Relaxed surfaces of Ca3YPt4 (I4/mmm)

Miller indices refer to the conventional cell with roughly a = 4.9 Å, c = 14.1 Å. A slab's termination, or an adsorbate's site, needn't be the most stable one. Unless it was free, the lattice is the bulk crystal's, which may come from another functional.

A (100) slab with S added as an adsorbate (Ca24Pt32SY8), relaxed in RPBE with the first 32 atoms held:
65
Lattice="10.0065 0 0 0 14.1903 0 0 0 22.8049" pbc="T T F"
Ca 0 0 6.191
Ca 5.003 0 6.191
Ca 0 3.561 6.348
Ca 5.003 3.561 6.348
Ca 0 10.629 6.348
Ca 5.003 10.629 6.348
Y 0 7.095 6.539
Y 5.003 7.095 6.539
Pt 2.502 1.761 6.635
Pt 7.505 1.761 6.635
Pt 2.502 5.495 6.581
Pt 7.505 5.495 6.581
Pt 2.502 8.696 6.581
Pt 7.505 8.696 6.581
Pt 2.502 12.429 6.635
Pt 7.505 12.429 6.635
Pt 0 1.685 8.693
Pt 5.003 1.685 8.693
Pt 0 12.505 8.693
Pt 5.003 12.505 8.693
Y 2.502 0 8.847
Y 7.505 0 8.847
Pt 0 5.397 8.833
Pt 5.003 5.397 8.833
Pt 0 8.793 8.833
Pt 5.003 8.793 8.833
Ca 2.502 3.61 8.925
Ca 7.505 3.61 8.925
Ca 2.502 10.581 8.925
Ca 7.505 10.581 8.925
Ca 2.502 7.095 9.047
Ca 7.505 7.095 9.047
Ca 5.003 0.024 11.221
Ca 5.003 3.47 11.317
Ca 5.003 10.696 11.313
Ca 0 14.177 11.274
Pt 2.501 1.729 11.442
Pt 7.505 1.729 11.442
Ca 0 3.504 11.399
Y 5.003 7.045 11.414
Y 0 7.088 11.429
Pt 2.53 12.476 11.478
Pt 7.477 12.476 11.478
Pt 2.515 5.382 11.581
Pt 7.491 5.382 11.581
Pt 2.536 8.773 11.615
Pt 7.471 8.773 11.615
Ca 0 10.68 11.618
Pt 5.003 5.196 13.625
Pt 5.003 8.826 13.598
Y 2.604 0.052 13.73
Y 7.402 0.052 13.73
Pt 5.003 1.742 13.697
Pt 5.003 12.587 13.652
Pt 0 1.546 13.773
Pt 0 5.523 13.778
Ca 2.421 3.548 13.97
Ca 7.585 3.548 13.97
Pt 0 8.36 13.959
Ca 2.693 10.652 14.009
Ca 7.313 10.652 14.009
Pt 0 12.928 13.987
Ca 2.655 7.04 14.113
Ca 7.352 7.04 14.113
S 0 10.649 14.804

A (114) slab with H added as an adsorbate (Ca12HPt16Y4), relaxed in RPBE with the first 16 atoms held:
33
Lattice="7.0757 0 0 3.5378 10.0203 0 0 0 22.9385" pbc="T T F"
Ca 7.076 0.104 6.247
Ca 3.538 5.023 6.385
Ca 7.076 5.01 6.439
Pt 1.971 2.41 6.64
Pt 5.104 2.41 6.64
Y 7.076 9.974 6.634
Pt 5.29 7.586 6.685
Pt 8.861 7.586 6.685
Pt 5.2 9.989 8.803
Pt 8.951 9.989 8.803
Ca 7.076 2.51 8.906
Pt 5.307 5.092 8.892
Pt 8.844 5.092 8.892
Y 3.538 7.542 8.965
Ca 7.076 7.51 9.027
Ca 3.538 2.556 9.104
Ca 3.538 5.039 11.374
Y 7.076 5.022 11.441
Ca 7.076 9.984 11.358
Ca 7.076 0.029 11.515
Pt 5.3 7.452 11.54
Pt 8.852 7.452 11.54
Pt 1.669 2.571 11.63
Pt 5.407 2.571 11.63
Pt 1.765 4.977 13.723
Pt 5.31 4.977 13.723
Y 3.538 2.61 13.786
Pt 1.927 0.102 13.882
Pt 5.148 0.102 13.882
H 7.076 0.058 14.024
Ca 3.538 7.465 13.997
Ca 7.076 7.499 14.05
Ca 7.076 2.561 14.179

A (114) slab with H added as an adsorbate (Ca12HPt16Y4), relaxed in RPBE with the first 16 atoms held:
33
Lattice="7.0757 0 0 3.5378 10.0203 0 0 0 22.9385" pbc="T T F"
Ca 7.076 0.104 6.247
Ca 3.538 5.023 6.385
Ca 7.076 5.01 6.439
Pt 1.971 2.41 6.64
Pt 5.104 2.41 6.64
Y 7.076 9.974 6.634
Pt 5.29 7.586 6.685
Pt 8.861 7.586 6.685
Pt 5.2 9.989 8.803
Pt 8.951 9.989 8.803
Ca 7.076 2.51 8.906
Pt 5.307 5.092 8.892
Pt 8.844 5.092 8.892
Y 3.538 7.542 8.965
Ca 7.076 7.51 9.027
Ca 3.538 2.556 9.104
Ca 7.073 9.988 11.336
Ca 3.537 5.038 11.374
Y 7.074 5.008 11.421
Pt 5.303 7.438 11.536
Pt 8.856 7.446 11.544
Ca 7.076 0.01 11.574
Pt 1.66 2.57 11.625
Pt 5.423 2.56 11.636
Pt 5.34 4.964 13.725
Pt 8.803 4.968 13.725
Y 3.535 2.66 13.794
Pt 2.05 0.077 13.941
Pt 4.915 0.122 13.902
Ca 3.545 7.441 13.989
H 0.352 0.009 14.125
Ca 7.078 7.438 14.06
Ca 7.069 2.495 14.174

A (114) slab with H added as an adsorbate (Ca12HPt16Y4), relaxed in RPBE with the first 16 atoms held:
33
Lattice="7.0757 0 0 3.5378 10.0203 0 0 0 22.9385" pbc="T T F"
Ca 7.076 0.104 6.247
Ca 3.538 5.023 6.385
Ca 7.076 5.01 6.439
Pt 1.971 2.41 6.64
Pt 5.104 2.41 6.64
Y 7.076 9.974 6.634
Pt 5.29 7.586 6.685
Pt 8.861 7.586 6.685
Pt 5.2 9.989 8.803
Pt 8.951 9.989 8.803
Ca 7.076 2.51 8.906
Pt 5.307 5.092 8.892
Pt 8.844 5.092 8.892
Y 3.538 7.542 8.965
Ca 7.076 7.51 9.027
Ca 3.538 2.556 9.104
Ca 7.076 9.985 11.305
Ca 3.538 5.041 11.44
Y 7.076 5.021 11.441
Ca 7.076 0.033 11.48
Pt 5.299 7.467 11.538
Pt 8.852 7.467 11.538
Pt 1.669 2.571 11.638
Pt 5.407 2.571 11.638
Pt 1.94 0.095 13.757
Pt 5.136 0.095 13.757
Y 3.538 2.5 13.793
Pt 5.421 4.959 13.85
Pt 8.73 4.959 13.85
H 3.538 4.998 13.982
Ca 3.538 7.602 13.985
Ca 7.076 7.58 14.047
Ca 7.076 2.353 14.187

A (114) slab with S added as an adsorbate (Ca12Pt16SY4), relaxed in RPBE with the first 16 atoms held:
33
Lattice="7.0757 0 0 3.5378 10.0203 0 0 0 22.9385" pbc="T T F"
Ca 7.076 0.104 6.247
Ca 3.538 5.023 6.385
Ca 7.076 5.01 6.439
Pt 1.971 2.41 6.64
Pt 5.104 2.41 6.64
Y 7.076 9.974 6.634
Pt 5.29 7.586 6.685
Pt 8.861 7.586 6.685
Pt 5.2 9.989 8.803
Pt 8.951 9.989 8.803
Ca 7.076 2.51 8.906
Pt 5.307 5.092 8.892
Pt 8.844 5.092 8.892
Y 3.538 7.542 8.965
Ca 7.076 7.51 9.027
Ca 3.538 2.556 9.104
Ca 3.538 5.008 11.36
Y 7.076 5.007 11.363
Ca 7.076 9.996 11.365
Pt 5.268 7.403 11.513
Pt 8.884 7.403 11.513
Pt 1.601 2.555 11.627
Pt 5.474 2.555 11.627
Ca 3.538 9.982 11.757
Pt 5.422 4.968 13.699
Pt 8.73 4.968 13.699
Y 3.538 2.703 13.759
Pt 2.198 0.177 14.035
Pt 4.878 0.177 14.035
Ca 7.076 7.502 13.986
Ca 3.538 7.215 14.081
Ca 7.076 2.567 14.275
S 3.538 9.869 14.931

A (114) slab with S added as an adsorbate (Ca12Pt16SY4), relaxed in RPBE with the first 16 atoms held:
33
Lattice="7.0757 0 0 3.5378 10.0203 0 0 0 22.9385" pbc="T T F"
Ca 7.076 0.104 6.247
Ca 3.538 5.023 6.385
Ca 7.076 5.01 6.439
Pt 1.971 2.41 6.64
Pt 5.104 2.41 6.64
Y 7.076 9.974 6.634
Pt 5.29 7.586 6.685
Pt 8.861 7.586 6.685
Pt 5.2 9.989 8.803
Pt 8.951 9.989 8.803
Ca 7.076 2.51 8.906
Pt 5.307 5.092 8.892
Pt 8.844 5.092 8.892
Y 3.538 7.542 8.965
Ca 7.076 7.51 9.027
Ca 3.538 2.556 9.104
Ca 7.076 9.989 11.276
Ca 7.076 0.051 11.44
Y 7.076 5.023 11.423
Pt 5.253 7.498 11.511
Pt 8.899 7.498 11.511
Pt 1.713 2.561 11.633
Pt 5.362 2.561 11.633
Ca 3.538 5.05 11.59
Pt 1.907 0.055 13.714
Pt 5.168 0.055 13.714
Y 3.538 2.428 13.84
Pt 5.734 4.939 13.961
Pt 8.418 4.939 13.961
Ca 7.076 7.616 13.999
Ca 3.538 7.666 14.043
Ca 7.076 2.272 14.171
S 3.538 4.949 14.916
